Relaxed crystal structures

Ge2TeSe3 (C2), relaxed in r2SCAN+rVV10:
{"group": "I2", "cell": {"a": 9.835, "b": 5.868, "c": 6.018, "beta": 87.89}, "sites": [["Ge", "4c", 0.1268, 0, 0.257], ["Te", "2a", 0, 0.2711, 0], ["Se", "2b", 0, 0.7546, 0.5], ["Se", "4c", 0.248, 0.2535, 0.4873]]}

K4Ge2Te (Fd-3m), relaxed in r2SCAN+rVV10:
{"group": "Fd-3m", "origin": 2, "cell": {"a": 16.642}, "sites": [["K", "48f", 0.3383, 0.125, 0.125], ["K", "16d", 0.5, 0.5, 0.5], ["Ge", "32e", 0.3196, 0.3196, 0.3196], ["Te", "16c", 0, 0, 0]]}

Cs4GeTe4 (P-43n), relaxed in r2SCAN+rVV10:
{"group": "P-43n", "cell": {"a": 15.146}, "sites": [["Cs", "8e", 0.3508, 0.3508, 0.3508], ["Cs", "24i", 0.1333, 0.0891, 0.3509], ["Ge", "2a", 0, 0, 0], ["Ge", "6c", 0, 0.25, 0.5], ["Te", "8e", 0.0988, 0.0988, 0.0988], ["Te", "24i", 0.0956, 0.3434, 0.3921]]}

Cs3GeTe3 (C2/c), no spin, relaxed in r2SCAN+rVV10:
{"group": "C2/c", "cell": {"a": 17.092, "b": 14.255, "c": 10.081, "beta": 82.99}, "sites": [["Cs", "8f", 0.2095, 0.5318, 0.8245], ["Cs", "8f", 0.4088, 0.3169, 0.6281], ["Cs", "4e", 0, 0.8915, 0.25], ["Cs", "4e", 0, 0.5822, 0.25], ["Ge", "8f", 0.3175, 0.2583, 0.0421], ["Te", "8f", 0.3097, 0.2305, 0.2999], ["Te", "8f", 0.3717, 0.4267, -0.0168], ["Te", "8f", 0.4169, 0.1398, -0.0777]]}

Cs3GeTe3 (C2/c), relaxed in r2SCAN+rVV10:
{"group": "C2/c", "cell": {"a": 17.091, "b": 14.255, "c": 10.081, "beta": 82.99}, "sites": [["Cs", "8f", 0.2095, 0.5318, 0.8245], ["Cs", "8f", 0.4088, 0.3169, 0.6281], ["Cs", "4e", 0, 0.8915, 0.25], ["Cs", "4e", 0, 0.5822, 0.25], ["Ge", "8f", 0.3175, 0.2583, 0.0421], ["Te", "8f", 0.3097, 0.2305, 0.2999], ["Te", "8f", 0.3716, 0.4267, -0.0168], ["Te", "8f", 0.4168, 0.1398, -0.0777]]}

Cs2GeTeSe2 (C2/m), relaxed in r2SCAN+rVV10:
{"group": "C2/m", "cell": {"a": 14.027, "b": 7.593, "c": 10.278, "beta": 120.98}, "sites": [["Cs", "4i", 0.1883, 0, 0.8203], ["Cs", "4i", 0.5901, 0, 0.3783], ["Ge", "4i", 0.123, 0, 0.1922], ["Se", "4i", 0.298, 0, 0.2239], ["Se", "4i", 0.1107, 0, 0.4073], ["Te", "4g", 0, 0.254, 0]]}

Cs2MgGeTe4 (Fddd), relaxed in r2SCAN+rVV10:
{"group": "Fddd", "origin": 2, "cell": {"a": 7.432, "b": 18.152, "c": 19.825}, "sites": [["Cs", "16f", -0.125, 0.1245, 0.375], ["Mg", "8b", 0.125, 0.125, 0.625], ["Ge", "8a", 0.125, 0.125, 0.125], ["Te", "32h", 0.3506, 0.2032, 0.196]]}

Cs2MgGeTe4 (Fddd), relaxed in r2SCAN+rVV10:
{"group": "Fddd", "origin": 2, "cell": {"a": 6.698, "b": 14.704, "c": 27.234}, "sites": [["Cs", "16g", 0.125, 0.125, 0.4443], ["Mg", "8b", 0.125, 0.125, 0.625], ["Ge", "8a", 0.125, 0.125, 0.125], ["Te", "32h", 0.897, 0.2255, 0.1796]]}

Cs2GeTeS2 (C2/m), relaxed in r2SCAN+rVV10:
{"group": "C2/m", "cell": {"a": 13.647, "b": 7.509, "c": 10.011, "beta": 120.83}, "sites": [["Cs", "4i", 0.1839, 0, 0.8166], ["Cs", "4i", 0.5884, 0, 0.3822], ["Ge", "4i", 0.1271, 0, 0.1961], ["S", "4i", 0.2948, 0, 0.2225], ["S", "4i", 0.1156, 0, 0.4039], ["Te", "4g", 0, 0.2562, 0]]}
